Relaxed structures from a DFT study of Al on Si's site next to interstitial Li in Si (Fd-3m)

They can include metastable forms and reference structures, such as a clean host or a free molecule. Learned potentials proposed many of the starting structures, and made any amorphous part.

A periodic cell (AlLiSi255), relaxed in HSE06:
257
Lattice="-10.8781 10.8781 10.8781 10.8781 -10.8781 10.8781 10.8781 10.8781 -10.8781" pbc="T T T"
Si 10.874 10.874 -10.874
Si 10.876 8.158 -8.159
Si 8.166 10.89 -8.146
Si 9.511 6.802 -6.803
Si 6.824 9.549 -6.769
Si 5.426 5.431 -5.427
Si 10.873 5.443 -5.443
Si 8.166 8.171 -5.427
Si 5.492 10.936 -5.381
Si 9.516 4.081 -4.083
Si 14.957 4.085 -4.086
Si 6.8 6.798 -4.086
Si 12.236 6.8 -4.082
Si 4.077 9.52 -4.066
Si 9.533 9.515 -4.07
Si 4.081 14.962 -4.079
Si 6.83 12.287 -4.03
Si 5.438 2.71 -2.711
Si 16.316 2.728 -2.73
Si 2.723 5.425 -2.709
Si 8.157 5.44 -2.722
Si 13.597 5.443 -2.725
Si 5.444 8.153 -2.719
Si 10.887 8.159 -2.711
Si 2.714 10.883 -2.716
Si 8.172 10.874 -2.709
Si 5.435 13.62 -2.698
Si 2.72 16.319 -2.721
Si 4.079 1.354 -1.355
Si 20.394 1.356 -1.358
Si 1.356 4.072 -1.353
Si 6.797 4.08 -1.362
Si 12.234 4.086 -1.367
Si 17.675 4.077 -1.36
Si 4.078 6.799 -1.358
Si 9.517 6.8 -1.362
Si 1.359 9.516 -1.356
Si 6.798 9.519 -1.359
Si 4.081 12.238 -1.356
Si 1.363 14.957 -1.361
Si 5.438 -0.004 0.003
Si 16.304 0.012 -0.009
Si 2.719 2.715 0.003
Si 8.155 2.721 -0.001
Si 13.601 2.73 -0.014
Si 19.035 2.718 0.001
Si -0.002 5.438 0.003
Si 5.439 5.438 -0.001
Si 10.876 5.443 -0.002
Si 2.72 8.157 0.002
Si 8.159 8.158 -0.001
Si 0 10.877 0.001
Si 5.44 10.878 0.002
Si 2.72 13.597 0.001
Si 0.003 16.314 -0.003
Si 14.926 -1.329 1.333
Si 12.188 1.409 1.328
Si 4.077 -1.361 1.361
Si 9.516 -1.359 1.359
Si 20.389 -1.363 1.362
Si 1.358 1.357 1.361
Si 6.797 1.36 1.359
Si 17.678 1.353 1.358
Si -1.361 4.077 1.361
Si 4.078 4.079 1.359
Si 9.504 4.093 1.356
Si 14.956 4.081 1.359
Si 1.359 6.798 1.361
Si 6.795 6.802 1.359
Si 12.237 6.801 1.359
Si -1.361 9.518 1.361
Si 4.082 9.515 1.361
Si 9.518 9.519 1.359
Si 1.371 12.226 1.36
Si 6.799 12.238 1.361
Si -1.332 14.93 1.359
Si 4.079 14.958 1.361
Si 1.358 17.676 1.359
Si 5.437 -2.72 2.718
Si 2.718 -0.001 2.72
Si 8.156 -0.001 2.718
Si 13.539 0.058 2.666
Si 0.009 2.728 2.72
Si 5.438 2.72 2.719
Si 10.855 2.742 2.723
Si 16.323 2.72 2.713
Si -2.719 5.439 2.719
Si 2.723 5.442 2.72
Si 8.151 5.446 2.721
Si 13.598 5.442 2.718
Si -0.001 8.159 2.72
Si 5.439 8.158 2.721
Si 10.877 8.159 2.719
Si -2.72 10.88 2.719
Si 2.726 10.871 2.721
Si 8.155 10.874 2.72
Si 0.018 13.579 2.719
Si 5.438 13.598 2.72
Si -2.685 16.283 2.708
Si 2.718 16.317 2.719
Li 15 -1.403 4.036
Si 4.077 -4.078 4.077
Si 9.516 -4.079 4.08
Si 14.926 -4.105 4.11
Si 1.358 -1.36 4.079
Si 6.797 -1.363 4.075
Si 12.224 -1.358 4.08
Si -1.346 1.369 4.075
Si 4.078 1.36 4.078
Si 9.513 1.36 4.077
Si 14.956 1.373 4.08
Si -4.08 4.081 4.08
Si 1.365 4.085 4.079
Si 6.796 4.08 4.079
Si 12.237 4.084 4.077
Si -1.36 6.799 4.079
Si 4.08 6.8 4.08
Si 9.517 6.801 4.079
Si 1.359 9.518 4.08
Si 6.797 9.517 4.08
Si -1.361 12.239 4.079
Si 4.079 12.238 4.08
Si 9.512 12.232 4.079
Si 1.358 14.958 4.079
Si 5.438 -5.436 5.435
Si 2.718 -2.719 5.438
Si 8.156 -2.721 5.438
Si 0.002 0.002 5.44
Si 5.437 -0.007 5.432
Si 10.874 0.005 5.443
Si -2.706 2.73 5.435
Si 2.72 2.721 5.439
Si 8.156 2.719 5.437
Si 13.592 2.724 5.443
Si -5.438 5.442 5.438
Si 0.004 5.443 5.439
Si 5.439 5.439 5.44
Si 10.879 5.441 5.437
Si -2.723 8.159 5.435
Si 2.72 8.159 5.44
Si 8.158 8.159 5.44
Si -0.002 10.879 5.437
Si 5.438 10.877 5.44
Si 10.876 10.877 5.439
Si -2.724 13.602 5.435
Si 2.718 13.6 5.437
Si 8.154 13.593 5.439
Si 13.539 -2.773 5.497
Si 6.797 -4.08 6.799
Si 12.188 -4.111 6.848
Si 4.078 -1.36 6.798
Si 9.513 -1.362 6.799
Si 6.798 1.348 6.786
Si 1.362 1.361 6.799
Si 12.235 1.363 6.801
Si -1.353 4.086 6.802
Si 4.079 4.08 6.799
Si 9.519 4.079 6.794
Si -4.079 6.801 6.799
Si 1.362 6.8 6.8
Si 6.799 6.798 6.799
Si 12.25 6.8 6.786
Si -6.799 9.519 6.798
Si -1.366 9.519 6.792
Si 4.079 9.518 6.8
Si 9.518 9.518 6.799
Si -4.081 12.239 6.796
Si 1.358 12.239 6.796
Si 6.797 12.236 6.8
Si -6.796 14.943 6.808
Si 5.439 2.701 8.14
Si -0.009 8.159 8.149
Si 10.896 8.158 8.14
Si 8.155 -5.44 8.16
Si 5.438 -2.719 8.158
Si 10.855 -2.716 8.181
Si 2.72 0.001 8.16
Si 8.156 -0.001 8.157
Si 0.004 2.721 8.16
Si 10.875 2.722 8.16
Si -2.719 5.443 8.16
Si 2.723 5.443 8.162
Si 8.161 5.436 8.154
Si -5.44 8.159 8.158
Si 5.439 8.158 8.16
Si -8.16 10.877 8.16
Si -2.724 10.878 8.154
Si 2.717 10.88 8.155
Si 8.154 10.874 8.162
Si -0.002 13.6 8.154
Si 4.078 -4.079 9.518
Si 9.504 -4.083 9.532
Si 1.365 -1.36 9.523
Si 6.796 -1.36 9.519
Si -1.354 1.363 9.525
Si 4.079 1.361 9.518
Si 9.518 1.356 9.517
Si -4.077 4.093 9.532
Si 1.363 4.081 9.52
Si 6.799 4.052 9.49
Si -6.799 6.801 9.519
Si -1.358 6.8 9.518
Si 4.082 6.802 9.525
Si 9.546 6.798 9.49
Si -9.52 9.518 9.518
Si -4.08 9.519 9.518
Si 1.35 9.515 9.503
Si 6.795 9.515 9.525
Si -1.367 12.241 9.511
Si 4.083 12.247 9.503
Si 5.45 5.404 10.843
Si 8.193 8.147 10.843
Si 5.439 -5.439 10.877
Si 2.723 -2.719 10.881
Si 8.151 -2.718 10.885
Si 0.004 0 10.881
Si 5.438 0.001 10.878
Si -2.719 2.721 10.881
Si 2.723 2.724 10.882
Si 8.161 2.716 10.875
Si -5.441 5.446 10.885
Si 0.001 5.44 10.879
Si -8.161 8.159 10.878
Si -2.72 8.158 10.877
Si 2.707 8.172 10.87
Si -0.011 10.874 10.864
Si 6.899 6.698 12.137
Si 6.795 -4.08 12.241
Si 4.08 -1.358 12.239
Si 1.362 1.361 12.239
Si 6.799 1.361 12.237
Si -1.358 4.08 12.239
Si 4.082 4.086 12.241
Si -4.079 6.802 12.241
Si 1.366 6.798 12.236
Al 5.529 8.068 13.507
Si 5.439 -2.718 13.597
Si 2.72 0.001 13.598
Si -0.009 2.71 13.598
Si 5.439 2.721 13.597
Si -2.72 5.438 13.597
Si 2.707 5.431 13.61
Si -0.001 8.153 13.591
Si 4.082 -4.078 14.954
Si 1.359 -1.359 14.956
Si 6.797 -1.358 14.956
Si 4.079 1.361 14.957
Si -4.08 4.079 14.958
Si 1.35 4.064 14.953
Si 6.795 4.086 14.954
Si 2.726 -2.718 16.31
Si 5.438 0.001 16.316
Si 2.717 2.717 16.319
Si -0.011 5.425 16.313
Si 1.358 1.357 17.678
Si -1.367 4.072 17.68
Si -0.002 2.715 19.038

A periodic cell (AlLiSi255), relaxed in DD-r2SCAN (8.5% exact exchange):
257
Lattice="-10.8755 10.8755 10.8755 10.8755 -10.8755 10.8755 10.8755 10.8755 -10.8755" pbc="T T T"
Si 10.871 10.872 -10.871
Si 10.873 8.157 -8.157
Si 8.164 10.888 -8.143
Si 9.509 6.8 -6.8
Si 6.823 9.547 -6.765
Si 5.424 5.429 -5.425
Si 10.871 5.442 -5.442
Si 8.164 8.169 -5.424
Si 5.491 10.934 -5.378
Si 9.513 4.08 -4.082
Si 14.953 4.084 -4.084
Si 6.798 6.795 -4.084
Si 12.233 6.798 -4.081
Si 4.076 9.517 -4.063
Si 9.53 9.512 -4.068
Si 4.079 14.958 -4.077
Si 6.827 12.284 -4.028
Si 16.311 2.728 -2.728
Si 2.722 5.424 -2.708
Si 8.155 5.439 -2.72
Si 13.594 5.441 -2.723
Si 5.443 8.15 -2.717
Si 10.885 8.157 -2.71
Si 2.713 10.88 -2.714
Si 8.169 10.871 -2.707
Si 5.433 13.617 -2.696
Si 2.719 16.315 -2.72
Si 4.078 1.353 -1.354
Si 20.388 1.356 -1.356
Si 1.355 4.071 -1.352
Si 6.795 4.078 -1.361
Si 12.231 4.084 -1.366
Si 17.67 4.076 -1.359
Si 4.076 6.796 -1.357
Si 9.515 6.798 -1.361
Si 1.358 9.514 -1.354
Si 6.796 9.517 -1.357
Si 4.079 12.235 -1.354
Si 1.362 14.953 -1.36
Si 1.357 20.392 -1.359
Si 5.436 -0.005 0.003
Si 16.3 0.012 -0.008
Si 2.719 2.714 0.004
Si 8.152 2.72 -0.002
Si 13.597 2.729 -0.013
Si 19.03 2.718 0.002
Si -0.003 5.436 0.004
Si 5.437 5.436 0
Si 10.874 5.44 -0.001
Si 2.719 8.154 0.003
Si 8.157 8.156 0
Si -0.001 10.874 0.002
Si 5.438 10.874 0.003
Si 2.719 13.593 0.002
Si 0.003 16.311 -0.003
Si 2.716 19.033 0
Si 14.923 -1.33 1.334
Si 12.186 1.407 1.329
Si 4.076 -1.361 1.361
Si 9.514 -1.359 1.359
Si 20.384 -1.362 1.363
Si 1.358 1.357 1.361
Si 6.795 1.359 1.359
Si 17.673 1.353 1.359
Si -1.361 4.076 1.362
Si 4.077 4.078 1.36
Si 9.502 4.091 1.356
Si 14.952 4.08 1.359
Si 1.358 6.796 1.362
Si 6.793 6.799 1.359
Si 12.233 6.799 1.359
Si -1.362 9.516 1.361
Si 4.08 9.511 1.361
Si 9.515 9.516 1.36
Si 1.37 12.222 1.361
Si 6.796 12.235 1.362
Si -1.333 14.927 1.359
Si 4.078 14.954 1.362
Si 1.358 17.672 1.359
Si 5.435 -2.72 2.718
Si 2.717 -0.001 2.72
Si 8.154 -0.002 2.717
Si 13.536 0.057 2.666
Si 0.009 2.727 2.72
Si 5.436 2.718 2.719
Si 10.853 2.74 2.722
Si 16.318 2.72 2.714
Si -2.719 5.438 2.719
Si 2.722 5.441 2.72
Si 8.149 5.444 2.72
Si 13.594 5.44 2.718
Si -0.001 8.157 2.72
Si 5.438 8.155 2.72
Si 10.874 8.157 2.719
Si -2.72 10.877 2.719
Si 2.725 10.868 2.721
Si 8.152 10.871 2.72
Si 0.017 13.577 2.718
Si 5.437 13.594 2.721
Si -2.686 16.279 2.707
Si 2.716 16.314 2.719
Li 14.995 -1.4 4.038
Si 4.076 -4.077 4.077
Si 9.513 -4.079 4.08
Si 14.923 -4.106 4.109
Si 1.358 -1.359 4.078
Si 6.795 -1.363 4.075
Si 12.22 -1.359 4.08
Si -1.345 1.369 4.076
Si 4.076 1.359 4.078
Si 9.511 1.359 4.076
Si 14.951 1.374 4.081
Si -4.079 4.08 4.08
Si 1.364 4.084 4.079
Si 6.794 4.079 4.078
Si 12.234 4.083 4.076
Si -1.361 6.797 4.079
Si 4.079 6.798 4.08
Si 9.514 6.799 4.078
Si 1.358 9.515 4.08
Si 6.795 9.514 4.08
Si -1.36 12.236 4.078
Si 4.078 12.234 4.08
Si 9.51 12.228 4.078
Si 1.358 14.954 4.078
Si 5.436 -5.435 5.434
Si 2.717 -2.718 5.437
Si 8.153 -2.721 5.437
Si 0.002 0.002 5.44
Si 5.435 -0.007 5.43
Si 10.87 0.005 5.443
Si -2.706 2.73 5.435
Si 2.719 2.721 5.438
Si 8.154 2.717 5.436
Si 13.588 2.723 5.443
Si -5.438 5.44 5.438
Si 0.003 5.442 5.438
Si 5.436 5.438 5.439
Si 10.876 5.439 5.436
Si -2.723 8.157 5.434
Si 2.719 8.157 5.439
Si 8.156 8.157 5.439
Si -0.003 10.876 5.437
Si 5.436 10.875 5.439
Si 10.873 10.874 5.438
Si -2.723 13.598 5.434
Si 2.717 13.596 5.437
Si 8.152 13.59 5.438
Si 13.536 -2.773 5.496
Si 6.795 -4.079 6.797
Si 12.185 -4.109 6.846
Si 4.077 -1.36 6.797
Si 9.51 -1.362 6.798
Si 6.795 1.347 6.785
Si 1.361 1.361 6.798
Si 12.231 1.362 6.801
Si -1.353 4.086 6.801
Si 4.077 4.078 6.798
Si 9.516 4.078 6.793
Si -4.079 6.799 6.798
Si 1.36 6.798 6.799
Si 6.797 6.797 6.798
Si 12.246 6.798 6.785
Si -6.798 9.517 6.797
Si -1.366 9.516 6.791
Si 4.078 9.516 6.798
Si 9.515 9.516 6.798
Si -4.08 12.236 6.795
Si 1.358 12.236 6.795
Si 6.795 12.233 6.799
Si -6.794 14.938 6.807
Si 5.437 2.701 8.139
Si -0.01 8.158 8.147
Si 10.893 8.156 8.139
Si 8.152 -5.439 8.159
Si 5.436 -2.719 8.156
Si 10.853 -2.716 8.179
Si 2.719 0 8.159
Si 8.154 -0.002 8.156
Si 0.003 2.72 8.159
Si 10.872 2.721 8.159
Si -2.719 5.441 8.159
Si 2.721 5.441 8.161
Si 8.159 5.435 8.153
Si -5.439 8.157 8.157
Si 5.437 8.156 8.158
Si -8.158 10.874 8.158
Si -2.723 10.875 8.152
Si 2.717 10.877 8.154
Si 8.152 10.872 8.161
Si -5.439 13.584 8.165
Si -0.003 13.596 8.152
Si 4.077 -4.078 9.516
Si 9.502 -4.082 9.53
Si 1.365 -1.359 9.522
Si 6.794 -1.36 9.517
Si -1.354 1.363 9.524
Si 4.078 1.36 9.516
Si 9.515 1.356 9.515
Si -4.076 4.091 9.53
Si 1.362 4.08 9.518
Si 6.797 4.051 9.488
Si -6.798 6.799 9.517
Si -1.358 6.798 9.517
Si 4.081 6.8 9.523
Si 9.543 6.797 9.489
Si -4.079 9.516 9.516
Si 1.35 9.512 9.501
Si 6.794 9.513 9.522
Si -1.367 12.238 9.509
Si 4.082 12.244 9.502
Si 5.448 5.403 10.841
Si 8.19 8.145 10.842
Si 5.437 -5.438 10.875
Si 2.722 -2.718 10.879
Si 8.148 -2.718 10.882
Si 0.003 0 10.88
Si 5.437 0.001 10.876
Si -2.719 2.72 10.88
Si 2.721 2.722 10.879
Si 8.158 2.715 10.873
Si -5.44 5.445 10.883
Si 0 5.438 10.877
Si -2.72 8.156 10.875
Si 2.706 8.169 10.868
Si -0.011 10.871 10.861
Si 6.896 6.697 12.135
Si 6.793 -4.079 12.238
Si 4.079 -1.358 12.236
Si 1.361 1.36 12.236
Si 6.797 1.36 12.234
Si -1.359 4.078 12.237
Si 4.081 4.084 12.238
Si -4.078 6.8 12.239
Si 1.365 6.796 12.234
Al 5.528 8.067 13.506
Si 5.437 -2.717 13.594
Si 2.719 0.001 13.595
Si -0.009 2.709 13.595
Si 5.437 2.72 13.594
Si -2.72 5.437 13.595
Si 2.706 5.429 13.607
Si -0.002 8.15 13.589
Si 4.081 -4.077 14.95
Si 1.359 -1.359 14.953
Si 6.795 -1.358 14.952
Si 4.078 1.36 14.954
Si -4.079 4.078 14.955
Si 1.349 4.063 14.95
Si 6.794 4.084 14.951
Si 2.725 -2.718 16.306
Si 5.436 0.001 16.312
Si 2.716 2.715 16.315
Si -0.012 5.424 16.31
Si 1.357 1.356 17.674
Si -1.367 4.071 17.677
Si -0.003 2.714 19.034

A periodic cell (AlLiSi255), relaxed in r2SCAN:
257
Lattice="-10.8885 10.8885 10.8885 10.8885 -10.8885 10.8885 10.8885 10.8885 -10.8885" pbc="T T T"
Si 10.884 10.885 -10.884
Si 10.886 8.166 -8.167
Si 8.174 10.901 -8.153
Si 9.52 6.808 -6.809
Si 6.831 9.557 -6.774
Si 5.431 5.435 -5.432
Si 10.884 5.448 -5.448
Si 8.174 8.179 -5.431
Si 5.498 10.946 -5.385
Si 9.525 4.085 -4.087
Si 14.971 4.089 -4.089
Si 6.806 6.804 -4.089
Si 12.248 6.806 -4.085
Si 4.081 9.529 -4.068
Si 9.541 9.523 -4.073
Si 4.084 14.976 -4.082
Si 6.836 12.298 -4.033
Si 16.331 2.731 -2.731
Si 2.725 5.43 -2.711
Si 8.165 5.445 -2.724
Si 13.61 5.448 -2.726
Si 5.45 8.16 -2.721
Si 10.897 8.167 -2.713
Si 2.716 10.893 -2.717
Si 8.179 10.884 -2.71
Si 5.44 13.632 -2.699
Si 2.722 16.334 -2.723
Si 4.083 1.354 -1.356
Si 20.413 1.358 -1.358
Si 1.357 4.076 -1.354
Si 6.803 4.083 -1.363
Si 12.246 4.089 -1.368
Si 17.692 4.081 -1.36
Si 4.081 6.804 -1.359
Si 9.526 6.806 -1.363
Si 1.359 9.525 -1.356
Si 6.804 9.528 -1.358
Si 4.084 12.249 -1.355
Si 1.364 14.971 -1.361
Si 1.359 20.415 -1.361
Si 5.443 -0.005 0.003
Si 16.319 0.012 -0.008
Si 2.722 2.717 0.004
Si 8.162 2.723 -0.001
Si 13.614 2.733 -0.013
Si 19.053 2.721 0.002
Si -0.002 5.443 0.004
Si 5.444 5.443 0
Si 10.886 5.447 -0.001
Si 2.722 8.164 0.003
Si 8.166 8.165 0
Si -0.001 10.887 0.002
Si 5.444 10.887 0.003
Si 2.722 13.609 0.003
Si 0.003 16.33 -0.003
Si 2.72 19.055 0
Si 14.942 -1.332 1.335
Si 12.2 1.409 1.33
Si 4.081 -1.363 1.362
Si 9.525 -1.36 1.36
Si 20.409 -1.364 1.364
Si 1.359 1.359 1.362
Si 6.803 1.361 1.36
Si 17.695 1.355 1.36
Si -1.362 4.081 1.363
Si 4.082 4.083 1.361
Si 9.513 4.096 1.358
Si 14.97 4.085 1.361
Si 1.36 6.804 1.363
Si 6.801 6.808 1.361
Si 12.248 6.806 1.361
Si -1.363 9.527 1.363
Si 4.085 9.523 1.363
Si 9.526 9.528 1.362
Si 1.372 12.237 1.362
Si 6.804 12.249 1.364
Si -1.335 14.944 1.361
Si 4.082 14.972 1.364
Si 1.359 17.693 1.36
Si 5.442 -2.723 2.721
Si 2.72 -0.001 2.723
Si 8.163 -0.001 2.72
Si 13.552 0.057 2.669
Si 0.009 2.731 2.723
Si 5.442 2.721 2.722
Si 10.866 2.744 2.725
Si 16.338 2.723 2.717
Si -2.722 5.444 2.722
Si 2.725 5.447 2.723
Si 13.61 5.446 2.721
Si 8.158 5.451 2.723
Si -0.001 8.166 2.723
Si 5.444 8.165 2.724
Si 10.887 8.167 2.723
Si -2.724 10.89 2.722
Si 2.728 10.881 2.724
Si 8.162 10.884 2.723
Si 0.017 13.593 2.722
Si 5.443 13.61 2.724
Si -2.689 16.299 2.711
Si 2.719 16.333 2.722
Li 15.011 -1.4 4.044
Si 4.081 -4.082 4.082
Si 9.525 -4.084 4.085
Si 14.941 -4.11 4.113
Si 1.359 -1.361 4.083
Si 6.803 -1.365 4.08
Si 12.234 -1.36 4.085
Si -1.347 1.371 4.08
Si 4.081 1.361 4.083
Si 9.522 1.361 4.081
Si 14.969 1.375 4.085
Si -4.084 4.085 4.085
Si 1.366 4.089 4.083
Si 6.802 4.083 4.083
Si 12.248 4.087 4.081
Si -1.362 6.805 4.084
Si 4.084 6.807 4.085
Si 9.525 6.807 4.083
Si 1.36 9.526 4.085
Si 6.803 9.526 4.085
Si 4.082 12.249 4.085
Si 9.521 12.243 4.084
Si -1.362 12.25 4.083
Si 1.359 14.972 4.083
Si 5.443 -5.441 5.441
Si 2.721 -2.721 5.444
Si 8.163 -2.724 5.444
Si 0.002 0.002 5.446
Si 5.442 -0.007 5.437
Si 10.883 0.004 5.449
Si -2.709 2.733 5.441
Si 2.722 2.724 5.444
Si 8.164 2.721 5.443
Si 13.604 2.726 5.45
Si -5.444 5.446 5.444
Si 0.003 5.448 5.444
Si 5.443 5.444 5.446
Si 10.888 5.445 5.443
Si -2.727 8.167 5.44
Si 2.722 8.167 5.446
Si 8.165 8.166 5.446
Si -0.003 10.889 5.443
Si 5.443 10.888 5.446
Si 10.886 10.886 5.445
Si -2.727 13.614 5.44
Si 2.72 13.613 5.443
Si 8.162 13.606 5.444
Si 13.552 -2.777 5.502
Si 6.803 -4.084 6.806
Si 4.081 -1.361 6.805
Si 9.522 -1.364 6.806
Si 6.803 1.349 6.793
Si 1.363 1.362 6.806
Si 12.246 1.363 6.808
Si -1.355 4.09 6.809
Si 4.082 4.083 6.806
Si 9.527 4.082 6.801
Si -4.084 6.807 6.806
Si 1.362 6.807 6.807
Si 6.805 6.805 6.806
Si 12.26 6.806 6.793
Si -6.806 9.528 6.805
Si -1.368 9.527 6.799
Si 4.083 9.527 6.807
Si 9.526 9.527 6.807
Si 6.803 12.248 6.807
Si -4.085 12.25 6.803
Si 1.36 12.25 6.803
Si -6.802 14.956 6.815
Si 12.2 -4.115 6.854
Si 5.444 2.704 8.148
Si 10.906 8.165 8.148
Si 8.162 -5.445 8.168
Si 5.442 -2.722 8.166
Si 10.866 -2.719 8.188
Si 2.722 0.001 8.168
Si 8.163 -0.002 8.165
Si 0.003 2.724 8.169
Si 10.885 2.724 8.169
Si -2.722 5.447 8.169
Si 2.724 5.448 8.17
Si 8.168 5.441 8.162
Si -5.446 8.166 8.167
Si -0.01 8.168 8.157
Si 5.444 8.166 8.168
Si -8.167 10.886 8.168
Si -2.727 10.888 8.162
Si 2.72 10.89 8.164
Si 8.162 10.885 8.171
Si -5.445 13.6 8.175
Si -0.003 13.612 8.162
Si 4.082 -4.083 9.528
Si 9.514 -4.086 9.541
Si 1.366 -1.361 9.533
Si 6.802 -1.361 9.528
Si -1.356 1.364 9.535
Si 4.082 1.362 9.527
Si 9.527 1.357 9.527
Si -4.081 4.096 9.541
Si 1.363 4.085 9.53
Si 6.805 4.056 9.5
Si -6.806 6.807 9.528
Si -1.36 6.806 9.528
Si 4.085 6.808 9.534
Si 9.554 6.805 9.5
Si -4.084 9.527 9.527
Si 1.351 9.523 9.513
Si 6.802 9.524 9.534
Si -1.369 12.253 9.52
Si 4.087 12.259 9.513
Si 5.444 -5.444 10.888
Si 2.725 -2.722 10.892
Si 8.158 -2.721 10.895
Si 0.003 -0.001 10.893
Si 5.443 0.001 10.889
Si -2.723 2.723 10.893
Si 2.724 2.726 10.892
Si 8.168 2.718 10.886
Si 0 5.445 10.89
Si 5.454 5.41 10.854
Si -5.447 5.451 10.896
Si -2.723 8.165 10.888
Si 2.709 8.179 10.881
Si 8.2 8.155 10.855
Si -0.011 10.885 10.875
Si 6.904 6.705 12.149
Si 6.805 1.362 12.249
Si 1.366 6.804 12.248
Si 6.801 -4.084 12.253
Si 4.083 -1.36 12.251
Si 1.362 1.362 12.251
Si -1.361 4.083 12.252
Si 4.085 4.089 12.252
Si -4.083 6.808 12.253
Al 5.534 8.076 13.521
Si 5.444 -2.721 13.61
Si 2.721 0.001 13.611
Si -0.009 2.712 13.612
Si 5.443 2.723 13.61
Si -2.723 5.443 13.611
Si 2.709 5.435 13.623
Si -0.002 8.159 13.605
Si 4.086 -4.082 14.968
Si 1.36 -1.361 14.971
Si 6.803 -1.36 14.97
Si 4.082 1.362 14.971
Si -4.084 4.083 14.973
Si 1.351 4.068 14.968
Si 6.802 4.089 14.968
Si 2.728 -2.721 16.326
Si 5.442 0.001 16.332
Si 2.72 2.718 16.335
Si -0.012 5.43 16.329
Si 1.359 1.358 17.695
Si -1.369 4.076 17.698
Si -0.003 2.717 19.057
